Relaxed structures from a DFT study of Hf on Mo's site at the 1/2⟨111⟩ screw dislocation in Mo (Im-3m)

They can include metastable forms and reference structures, such as a clean host or a free molecule. Learned potentials proposed many of the starting structures, and made any amorphous part.

The defect in the dipole's cell (HfMo692), relaxed in PBEsol with the first 510 atoms held:
693
Lattice="26.8772 -24.396 1.3538 26.8772 24.396 -1.3538 0 0 8.1315" pbc="T T T"
Mo 27.551 21.079 -1.038
Mo 37.763 12.198 -0.619
Mo 14.741 12.197 -0.55
Mo 18.612 9.994 -0.378
Mo 33.944 9.976 -0.445
Mo 18.611 14.401 -0.379
Mo 33.944 14.419 -0.445
Mo 18.619 5.584 -0.28
Mo 22.465 7.778 -0.258
Mo 30.125 7.75 -0.296
Mo 26.304 9.98 -0.275
Mo 22.466 12.197 -0.3
Mo 30.128 12.197 -0.337
Mo 26.304 14.414 -0.275
Mo 22.464 16.616 -0.258
Mo 30.125 16.645 -0.294
Mo 30.104 3.303 -0.164
Mo 26.291 5.543 -0.197
Mo 26.291 18.851 -0.195
Mo 30.104 21.093 -0.162
Mo 18.591 1.157 -0.052
Mo 9.552 3.385 -0.087
Mo 22.445 3.35 -0.132
Mo 44.13 5.527 -0.096
Mo 26.25 1.105 -0.048
Mo 26.25 23.29 -0.046
Mo 40.315 3.336 0.076
Mo 9.573 7.785 0.066
Mo 33.864 -3.379 0.217
Mo 18.54 -3.298 0.217
Mo 37.721 -1.165 0.218
Mo 14.756 -1.093 0.219
Mo 40.31 7.77 0.152
Mo 46.767 -3.369 0.291
Mo 13.46 5.582 0.335
Mo 13.452 9.99 0.295
Mo 36.489 9.981 0.348
Mo 36.489 14.414 0.348
Mo 42.921 -1.168 0.367
Mo 4.481 -1.073 0.375
Mo 50.574 -1.123 0.409
Mo 36.49 5.544 0.408
Mo 14.707 -5.544 0.492
Mo 46.715 1.072 0.525
Mo 8.275 1.167 0.533
Mo 17.328 7.789 0.514
Mo 32.672 7.75 0.537
Mo 17.321 12.197 0.467
Mo 32.672 12.197 0.495
Mo 32.671 16.646 0.538
Mo 37.745 -9.991 0.606
Mo 37.737 -5.582 0.565
Mo 21.183 9.991 0.593
Mo 28.854 9.975 0.601
Mo 25.027 12.197 0.622
Mo 21.183 14.403 0.593
Mo 28.854 14.42 0.602
Mo 10.887 -7.77 0.749
Mo 36.44 1.092 0.681
Mo 13.476 1.164 0.683
Mo 32.656 3.297 0.683
Mo 17.332 3.379 0.684
Mo 28.844 5.531 0.683
Mo 21.181 5.573 0.682
Mo 25.023 7.767 0.661
Mo 25.022 16.627 0.661
Mo 21.18 18.821 0.681
Mo 28.843 18.864 0.685
Mo 41.624 -7.786 0.834
Mo 10.882 -3.336 0.824
Mo 28.804 1.088 0.845
Mo 24.998 3.333 0.777
Mo 42.866 3.307 0.773
Mo 8.274 5.585 0.841
Mo 24.997 21.062 0.779
Mo 24.946 -1.106 0.948
Mo 21.143 1.14 0.86
Mo 42.856 7.758 0.922
Mo 7.066 -5.528 0.996
Mo 41.644 -3.385 0.987
Mo 32.605 -1.158 0.952
Mo 17.288 -1.068 1.019
Mo 45.495 -5.585 1.072
Mo 39.037 1.108 1.125
Mo 12.16 3.405 1.129
Mo 39.036 5.555 1.128
Mo 12.16 7.783 1.13
Mo 39.037 9.986 1.128
Mo 49.321 -3.351 1.222
Mo 7.031 -1.067 1.238
Mo 17.254 -5.528 1.26
Mo 36.428 -3.385 1.264
Mo 45.468 -1.158 1.301
Mo 35.217 7.758 1.334
Mo 16.033 9.992 1.327
Mo 35.216 12.198 1.302
Mo 16.033 14.403 1.326
Mo 35.217 16.638 1.335
Mo 36.449 -7.785 1.418
Mo 13.438 -3.337 1.432
Mo 3.176 1.141 1.397
Mo 49.269 1.088 1.41
Mo 16.046 5.584 1.418
Mo 31.4 9.973 1.448
Mo 31.4 14.422 1.449
Mo 13.434 -12.198 1.52
Mo 13.433 -7.771 1.506
Mo 35.207 3.307 1.482
Mo 31.394 5.524 1.536
Mo 19.9 7.787 1.502
Mo 23.747 9.985 1.53
Mo 19.897 12.197 1.456
Mo 27.58 12.197 1.513
Mo 23.747 14.409 1.53
Mo 19.899 16.607 1.502
Mo 31.394 18.871 1.538
Mo 40.328 -9.991 1.648
Mo 41.633 1.091 1.572
Mo 10.846 1.166 1.581
Mo 45.417 3.297 1.571
Mo 6.988 3.379 1.576
Mo 19.891 3.368 1.649
Mo 23.737 5.558 1.61
Mo 27.576 7.757 1.552
Mo 27.576 16.637 1.553
Mo 23.736 18.836 1.611
Mo 40.336 -5.583 1.687
Mo 31.358 1.073 1.729
Mo 16.045 1.166 1.726
Mo 27.551 3.316 1.671
Mo 27.551 21.079 1.672
Mo 27.5 -23.273 1.845
Mo 9.613 -5.544 1.763
Mo 27.5 -1.123 1.845
Mo 23.697 1.122 1.766
Mo 41.583 5.543 1.848
Mo 44.204 -7.79 1.866
Mo 35.151 -1.167 1.885
Mo 19.838 -1.074 1.882
Mo 10.861 5.582 1.923
Mo 41.585 9.981 1.909
Mo 44.208 -3.379 2.035
Mo 5.78 -3.297 2.04
Mo 40.35 -1.167 2.029
Mo 9.564 -1.092 2.039
Mo 15.989 -3.308 2.129
Mo 37.763 7.77 2.105
Mo 37.763 12.198 2.091
Mo 35.15 -5.585 2.193
Mo 1.927 -1.089 2.201
Mo 48.02 -1.142 2.214
Mo 37.759 3.336 2.178
Mo 14.747 7.785 2.193
Mo 14.741 12.197 2.161
Mo 15.98 -7.759 2.277
Mo 51.823 1.105 2.303
Mo 5.729 1.157 2.31
Mo 14.768 3.384 2.347
Mo 18.612 9.994 2.332
Mo 33.944 9.976 2.265
Mo 18.611 14.401 2.332
Mo 33.944 14.419 2.266
Mo 44.165 1.067 2.373
Mo 33.943 5.527 2.351
Mo 18.619 5.584 2.431
Mo 30.125 7.75 2.415
Mo 26.304 9.98 2.436
Mo 22.466 12.197 2.411
Mo 30.128 12.197 2.373
Mo 26.304 14.414 2.436
Mo 30.125 16.645 2.417
Mo 39.037 -12.198 2.483
Mo 12.16 -9.986 2.483
Mo 39.036 -7.784 2.481
Mo 12.16 -5.555 2.483
Mo 39.037 -3.406 2.482
Mo 12.159 -1.109 2.486
Mo 30.104 3.303 2.546
Mo 26.291 5.543 2.514
Mo 22.465 7.778 2.452
Mo 22.464 16.616 2.452
Mo 26.291 18.851 2.515
Mo 30.104 21.093 2.549
Mo 33.908 1.067 2.592
Mo 9.552 3.385 2.624
Mo 22.445 3.35 2.579
Mo 44.13 5.527 2.615
Mo 26.25 1.105 2.663
Mo 18.591 1.157 2.659
Mo 26.25 23.29 2.665
Mo 42.922 -5.586 2.769
Mo 8.331 -3.307 2.838
Mo 22.392 -1.089 2.766
Mo 30.053 -1.141 2.751
Mo 40.315 3.336 2.786
Mo 9.573 7.785 2.777
Mo 33.864 -3.379 2.928
Mo 18.54 -3.298 2.928
Mo 37.721 -1.165 2.929
Mo 14.756 -1.093 2.93
Mo 40.31 7.77 2.862
Mo 46.767 -3.369 3.001
Mo 13.46 5.582 3.046
Mo 13.452 9.99 3.005
Mo 42.921 -1.168 3.078
Mo 4.481 -1.073 3.086
Mo 50.574 -1.123 3.12
Mo 36.49 5.544 3.118
Mo 36.489 9.981 3.058
Mo 36.489 14.414 3.059
Mo 14.707 -5.544 3.203
Mo 46.715 1.072 3.236
Mo 8.275 1.167 3.243
Mo 17.328 7.789 3.224
Mo 32.672 7.75 3.247
Mo 17.321 12.197 3.178
Mo 32.672 12.197 3.205
Mo 32.671 16.646 3.249
Mo 37.745 -14.406 3.317
Mo 14.708 -9.982 3.263
Mo 37.745 -9.991 3.316
Mo 37.737 -5.582 3.276
Mo 21.183 9.991 3.303
Mo 28.854 9.975 3.312
Mo 25.027 12.197 3.332
Mo 21.183 14.403 3.303
Mo 28.854 14.42 3.313
Mo 36.441 1.092 3.392
Mo 13.476 1.164 3.394
Mo 32.656 3.297 3.394
Mo 17.332 3.379 3.394
Mo 28.844 5.531 3.393
Mo 21.181 5.573 3.393
Mo 25.023 7.767 3.371
Mo 25.022 16.627 3.372
Mo 21.18 18.821 3.392
Mo 28.844 18.864 3.396
Mo 10.887 -7.77 3.459
Mo 41.624 -7.786 3.545
Mo 10.882 -3.336 3.535
Mo 24.998 3.333 3.488
Mo 42.866 3.307 3.483
Mo 24.997 21.062 3.489
Mo 21.143 1.14 3.571
Mo 28.804 1.088 3.556
Mo 8.274 5.585 3.552
Mo 42.856 7.758 3.633
Mo 7.066 -5.528 3.707
Mo 41.644 -3.385 3.697
Mo 32.605 -1.158 3.663
Mo 17.288 -1.068 3.73
Mo 24.946 -1.106 3.658
Mo 45.495 -5.585 3.782
Mo 39.037 1.108 3.835
Mo 12.16 3.405 3.839
Mo 39.036 5.555 3.839
Mo 12.16 7.783 3.84
Mo 39.037 9.986 3.839
Mo 49.321 -3.351 3.932
Mo 7.031 -1.067 3.949
Mo 17.254 -5.528 3.97
Mo 36.429 -3.385 3.975
Mo 45.468 -1.158 4.011
Mo 35.217 7.758 4.045
Mo 16.033 9.992 4.037
Mo 35.216 12.198 4.013
Mo 16.033 14.403 4.036
Mo 35.217 16.638 4.045
Mo 36.449 -7.785 4.129
Mo 13.438 -3.337 4.143
Mo 3.176 1.141 4.108
Mo 49.269 1.088 4.12
Mo 16.046 5.584 4.129
Mo 13.434 -12.198 4.23
Mo 13.433 -7.771 4.217
Mo 35.207 3.307 4.193
Mo 31.394 5.524 4.246
Mo 19.9 7.787 4.213
Mo 23.747 9.985 4.24
Mo 31.4 9.973 4.158
Mo 19.897 12.197 4.166
Mo 27.58 12.197 4.223
Mo 23.747 14.409 4.24
Mo 31.4 14.422 4.159
Mo 19.899 16.607 4.212
Mo 31.394 18.871 4.248
Mo 41.633 1.091 4.283
Mo 10.846 1.166 4.292
Mo 45.417 3.297 4.281
Mo 6.988 3.379 4.286
Mo 23.737 5.558 4.321
Mo 27.576 7.757 4.262
Mo 27.576 16.637 4.264
Mo 23.736 18.836 4.321
Mo 40.328 -9.991 4.359
Mo 40.336 -5.583 4.398
Mo 31.358 1.073 4.439
Mo 16.045 1.166 4.437
Mo 27.551 3.316 4.381
Mo 19.891 3.368 4.359
Mo 27.551 21.079 4.383
Mo 9.613 -5.544 4.473
Mo 23.697 1.122 4.476
Mo 27.5 -23.273 4.556
Mo 44.204 -7.79 4.576
Mo 35.151 -1.167 4.596
Mo 19.838 -1.074 4.593
Mo 27.5 -1.123 4.556
Mo 41.583 5.543 4.558
Mo 10.861 5.582 4.634
Mo 41.585 9.981 4.619
Mo 44.209 -3.379 4.746
Mo 40.351 -1.167 4.739
Mo 9.564 -1.092 4.749
Mo 5.78 -3.298 4.751
Mo 15.989 -3.308 4.839
Mo 37.763 7.77 4.815
Mo 37.763 12.198 4.802
Mo 35.15 -5.585 4.903
Mo 1.927 -1.089 4.911
Mo 48.02 -1.142 4.924
Mo 37.759 3.336 4.889
Mo 14.747 7.785 4.903
Mo 14.741 12.197 4.871
Mo 15.98 -7.759 4.987
Mo 51.823 1.105 5.013
Mo 5.729 1.157 5.021
Mo 18.612 9.994 5.043
Mo 33.944 9.976 4.976
Mo 18.611 14.401 5.042
Mo 33.944 14.419 4.976
Mo 44.165 1.067 5.083
Mo 14.768 3.384 5.058
Mo 33.943 5.527 5.062
Mo 18.619 5.584 5.141
Mo 30.125 7.75 5.125
Mo 26.304 9.98 5.146
Mo 22.466 12.197 5.121
Mo 30.128 12.197 5.084
Mo 26.304 14.414 5.146
Mo 30.125 16.645 5.127
Mo 39.037 -12.198 5.193
Mo 12.16 -9.986 5.193
Mo 39.036 -7.784 5.192
Mo 12.16 -5.555 5.193
Mo 39.037 -3.406 5.193
Mo 12.159 -1.109 5.196
Mo 26.291 5.543 5.224
Mo 22.465 7.778 5.163
Mo 22.464 16.616 5.163
Mo 26.291 18.851 5.226
Mo 33.908 1.067 5.302
Mo 30.104 3.303 5.257
Mo 9.552 3.385 5.334
Mo 22.445 3.35 5.289
Mo 44.13 5.527 5.325
Mo 30.104 21.093 5.259
Mo 26.25 1.105 5.373
Mo 18.591 1.157 5.369
Mo 26.25 23.29 5.375
Mo 42.922 -5.586 5.48
Mo 8.331 -3.307 5.549
Mo 22.392 -1.089 5.476
Mo 30.053 -1.141 5.462
Mo 40.315 3.336 5.497
Mo 9.573 7.785 5.487
Mo 33.864 -3.379 5.638
Mo 18.54 -3.298 5.638
Mo 37.721 -1.164 5.639
Mo 14.756 -1.093 5.64
Mo 40.31 7.77 5.573
Mo 46.767 -3.369 5.712
Mo 13.452 9.99 5.716
Mo 42.921 -1.168 5.788
Mo 4.481 -1.073 5.796
Mo 50.574 -1.123 5.83
Mo 36.49 5.544 5.829
Mo 13.46 5.582 5.756
Mo 36.489 9.981 5.769
Mo 36.489 14.414 5.769
Mo 14.707 -5.544 5.913
Mo 46.715 1.072 5.946
Mo 17.328 7.789 5.935
Mo 17.321 12.197 5.888
Mo 32.672 12.197 5.916
Mo 37.745 -14.406 6.027
Mo 14.708 -9.982 5.973
Mo 37.745 -9.991 6.027
Mo 37.737 -5.582 5.986
Mo 8.275 1.167 5.954
Mo 32.672 7.75 5.958
Mo 21.183 9.991 6.014
Mo 28.854 9.975 6.022
Mo 25.027 12.197 6.043
Mo 21.183 14.403 6.014
Mo 28.854 14.42 6.024
Mo 32.671 16.646 5.96
Mo 36.44 1.092 6.102
Mo 13.476 1.164 6.105
Mo 32.656 3.297 6.104
Mo 17.332 3.379 6.105
Mo 28.844 5.531 6.104
Mo 21.181 5.573 6.103
Mo 25.023 7.767 6.082
Mo 25.022 16.627 6.083
Mo 21.18 18.821 6.103
Mo 28.844 18.864 6.107
Mo 10.887 -7.77 6.17
Mo 10.882 -3.336 6.245
Mo 24.998 3.333 6.198
Mo 42.866 3.307 6.194
Mo 24.997 21.062 6.2
Mo 41.624 -7.786 6.255
Mo 21.143 1.14 6.281
Mo 28.804 1.088 6.266
Mo 8.274 5.585 6.262
Mo 42.856 7.758 6.343
Mo 7.066 -5.528 6.417
Mo 41.644 -3.385 6.408
Mo 32.605 -1.158 6.374
Mo 17.288 -1.068 6.44
Mo 24.946 -1.106 6.369
Mo 45.495 -5.585 6.493
Mo 39.037 1.108 6.546
Mo 39.036 5.555 6.55
Mo 39.037 9.986 6.549
Mo 49.321 -3.351 6.643
Mo 12.16 3.405 6.55
Mo 12.16 7.783 6.551
Mo 17.254 -5.528 6.681
Mo 36.428 -3.385 6.685
Mo 45.468 -1.158 6.722
Mo 7.031 -1.067 6.659
Mo 16.033 9.992 6.748
Mo 35.216 12.198 6.724
Mo 16.033 14.403 6.747
Mo 36.449 -7.785 6.839
Mo 3.176 1.141 6.819
Mo 49.269 1.088 6.83
Mo 16.046 5.584 6.839
Mo 35.217 7.758 6.756
Mo 35.217 16.638 6.756
Mo 13.434 -12.198 6.941
Mo 13.433 -7.771 6.927
Mo 13.438 -3.337 6.854
Mo 35.207 3.307 6.903
Mo 19.9 7.787 6.924
Mo 31.4 9.973 6.869
Mo 19.897 12.197 6.877
Mo 27.58 12.197 6.934
Mo 31.4 14.422 6.87
Mo 19.899 16.607 6.923
Mo 41.633 1.091 6.994
Mo 10.846 1.166 7.003
Mo 45.417 3.297 6.992
Mo 6.988 3.379 6.997
Mo 31.394 5.524 6.957
Mo 23.737 5.558 7.032
Mo 27.576 7.757 6.973
Mo 23.747 9.985 6.951
Mo 23.747 14.409 6.951
Mo 27.576 16.637 6.974
Mo 23.736 18.836 7.032
Mo 31.394 18.871 6.959
Mo 40.328 -9.991 7.069
Mo 40.336 -5.583 7.108
Mo 31.358 1.073 7.149
Mo 16.045 1.166 7.148
Mo 27.551 3.316 7.092
Mo 19.891 3.368 7.07
Mo 9.613 -5.544 7.184
Mo 23.697 1.122 7.187
Mo 27.5 -23.273 7.266
Mo 44.204 -7.79 7.287
Mo 35.152 -1.167 7.306
Mo 19.838 -1.074 7.304
Mo 27.5 -1.123 7.266
Mo 41.583 5.543 7.269
Mo 10.861 5.582 7.345
Mo 41.585 9.981 7.329
Mo 40.351 -1.167 7.449
Mo 44.209 -3.379 7.457
Mo 5.78 -3.297 7.462
Mo 15.989 -3.308 7.55
Mo 9.564 -1.092 7.46
Mo 37.763 7.77 7.526
Mo 35.15 -5.585 7.614
Mo 1.927 -1.089 7.622
Mo 48.02 -1.142 7.634
Mo 37.759 3.336 7.599
Mo 14.747 7.785 7.614
Mo 15.98 -7.759 7.698
Mo 51.823 1.105 7.724
Mo 5.729 1.157 7.732
Mo 44.165 1.067 7.793
Mo 14.768 3.384 7.769
Mo 33.943 5.527 7.772
Mo 39.037 -12.198 7.903
Mo 12.16 -9.986 7.904
Mo 39.036 -7.784 7.902
Mo 12.16 -5.555 7.904
Mo 39.037 -3.406 7.904
Mo 12.159 -1.109 7.907
Mo 33.908 1.067 8.012
Mo 42.922 -5.586 8.191
Mo 22.392 -1.089 8.187
Mo 30.053 -1.141 8.172
Mo 8.33 -3.307 8.26
Mo 37.745 -14.406 8.737
Mo 14.708 -9.982 8.684
Mo 4.431 3.366 0.61
Mo 46.679 5.523 0.719
Mo 28.752 -3.348 1.033
Mo 24.904 -18.857 1.094
Mo 24.904 -5.539 1.096
Mo 21.091 -3.303 1.064
Mo 32.58 -18.813 1.183
Mo 21.068 -16.649 1.193
Mo 28.733 -16.618 1.161
Mo 24.888 -14.425 1.167
Mo 21.067 -12.198 1.24
Mo 28.742 -12.198 1.192
Mo 24.888 -9.971 1.167
Mo 28.732 -7.779 1.161
Mo 21.068 -7.747 1.195
Mo 32.58 -5.583 1.18
Mo 17.251 -14.421 1.345
Mo 32.59 -14.404 1.277
Mo 17.251 -9.976 1.346
Mo 32.59 -9.993 1.277
Mo 36.457 -12.198 1.45
Mo 23.645 -21.082 1.938
Mo 23.645 -3.315 1.94
Mo 27.461 -18.84 2
Mo 27.461 -5.556 2.001
Mo 31.307 -3.366 1.962
Mo 23.616 -16.647 2.052
Mo 31.3 -16.61 2.109
Mo 27.472 -14.448 2.063
Mo 23.571 -12.198 2.083
Mo 31.311 -12.198 2.149
Mo 27.471 -9.948 2.063
Mo 31.299 -7.786 2.109
Mo 23.616 -7.749 2.053
Mo 19.802 -5.524 2.075
Mo 19.794 -14.423 2.162
Mo 19.794 -9.973 2.163
Mo 35.166 -14.404 2.285
Mo 15.978 -12.198 2.309
Mo 35.166 -9.993 2.284
Mo 47.968 3.3 2.418
Mo 26.199 -21.065 2.832
Mo 26.198 -3.331 2.833
Mo 22.352 -18.867 2.926
Mo 30.017 -18.823 2.929
Mo 26.174 -16.639 2.948
Mo 26.174 -7.757 2.949
Mo 30.017 -5.573 2.928
Mo 22.352 -5.53 2.928
Mo 22.333 -14.426 3.008
Mo 30.023 -14.41 3.017
Hf 26.171 -12.198 2.988
Mo 22.334 -9.97 3.009
Mo 30.023 -9.986 3.017
Mo 18.523 -16.648 3.072
Mo 33.872 -16.608 3.098
Mo 18.523 -12.198 3.115
Mo 33.877 -12.198 3.143
Mo 33.871 -7.789 3.097
Mo 18.523 -7.749 3.074
Mo 4.43 3.367 3.32
Mo 46.678 5.523 3.429
Mo 28.754 -21.047 3.743
Mo 28.753 -3.348 3.742
Mo 24.905 -18.855 3.805
Mo 24.905 -5.541 3.807
Mo 21.091 -3.302 3.774
Mo 32.58 -18.813 3.892
Mo 21.069 -16.648 3.903
Mo 28.738 -16.626 3.873
Mo 24.871 -14.454 3.899
Mo 28.775 -12.198 3.928
Mo 24.871 -9.942 3.9
Mo 28.738 -7.77 3.873
Mo 21.07 -7.749 3.905
Mo 32.579 -5.583 3.89
Mo 32.588 -14.403 3.988
Mo 21.059 -12.198 3.953
Mo 32.588 -9.993 3.988
Mo 17.251 -14.42 4.055
Mo 17.251 -9.977 4.056
Mo 36.458 -12.198 4.16
Mo 23.645 -21.082 4.648
Mo 23.645 -3.315 4.65
Mo 27.462 -18.842 4.711
Mo 27.461 -5.554 4.711
Mo 31.306 -3.368 4.673
Mo 23.621 -16.639 4.765
Mo 31.301 -16.612 4.82
Mo 27.456 -14.419 4.798
Mo 23.605 -12.198 4.815
Mo 27.456 -9.977 4.798
Mo 23.621 -7.757 4.766
Mo 31.301 -7.784 4.819
Mo 19.801 -5.524 4.785
Mo 19.792 -14.424 4.873
Mo 31.299 -12.198 4.86
Mo 19.792 -9.973 4.874
Mo 35.166 -14.404 4.995
Mo 15.98 -12.198 5.02
Mo 35.166 -9.993 4.994
Mo 47.969 3.301 5.129
Mo 26.199 -21.064 5.542
Mo 26.198 -3.332 5.544
Mo 22.35 -18.871 5.636
Mo 30.019 -18.826 5.64
Mo 30.019 -5.57 5.639
Mo 22.349 -5.526 5.638
Mo 26.178 -16.638 5.663
Mo 22.332 -14.423 5.723
Mo 30.021 -14.413 5.732
Mo 26.17 -12.198 5.745
Mo 22.332 -9.973 5.723
Mo 30.021 -9.983 5.732
Mo 26.178 -7.757 5.664
Mo 18.524 -16.648 5.783
Mo 33.871 -16.607 5.809
Mo 18.521 -12.198 5.827
Mo 33.87 -7.789 5.808
Mo 18.524 -7.749 5.785
Mo 33.882 -12.198 5.854
Mo 4.431 3.367 6.031
Mo 46.678 5.522 6.14
Mo 28.754 -21.049 6.453
Mo 24.904 -18.856 6.514
Mo 24.904 -5.541 6.515
Mo 21.092 -3.303 6.485
Mo 28.752 -3.347 6.452
Mo 32.581 -18.814 6.602
Mo 21.069 -16.649 6.612
Mo 28.737 -16.624 6.582
Mo 24.886 -14.427 6.597
Mo 28.745 -12.198 6.623
Mo 24.886 -9.968 6.597
Mo 28.736 -7.773 6.582
Mo 21.07 -7.747 6.614
Mo 32.581 -5.582 6.6
Mo 32.589 -14.402 6.696
Mo 21.062 -12.198 6.661
Mo 32.589 -9.994 6.696
Mo 17.25 -14.421 6.765
Mo 17.25 -9.976 6.766
Mo 36.458 -12.198 6.87
Mo 23.645 -21.083 7.359
Mo 27.462 -18.84 7.423
Mo 27.462 -5.556 7.424
Mo 31.307 -3.368 7.384
Mo 23.645 -3.314 7.361
Mo 23.618 -16.645 7.475
Mo 31.299 -16.612 7.532
Mo 27.457 -14.422 7.499
Mo 23.602 -12.198 7.516
Mo 27.457 -9.974 7.499
Mo 23.617 -7.751 7.476
Mo 31.299 -7.784 7.532
Mo 19.8 -5.523 7.496
Mo 19.793 -14.423 7.585
Mo 31.307 -12.198 7.571
Mo 19.793 -9.974 7.586
Mo 35.167 -14.404 7.706
Mo 15.98 -12.198 7.73
Mo 35.167 -9.992 7.705
Mo 47.969 3.301 7.839
Mo 26.199 -21.064 8.252
Mo 22.351 -18.869 8.345
Mo 30.02 -18.828 8.35
Mo 30.02 -5.568 8.349
Mo 22.351 -5.528 8.348
Mo 26.198 -3.332 8.254
Mo 26.171 -16.639 8.365
Mo 22.336 -14.429 8.425
Mo 30.025 -14.406 8.434
Mo 26.169 -12.198 8.362
Mo 22.336 -9.967 8.426
Mo 30.025 -9.99 8.434
Mo 26.171 -7.757 8.366
Mo 18.523 -16.647 8.493
Mo 33.871 -16.608 8.519
Mo 18.518 -12.198 8.537
Mo 33.87 -7.789 8.517
Mo 18.523 -7.75 8.495
Mo 33.881 -12.198 8.563
Mo 28.753 -21.048 9.164
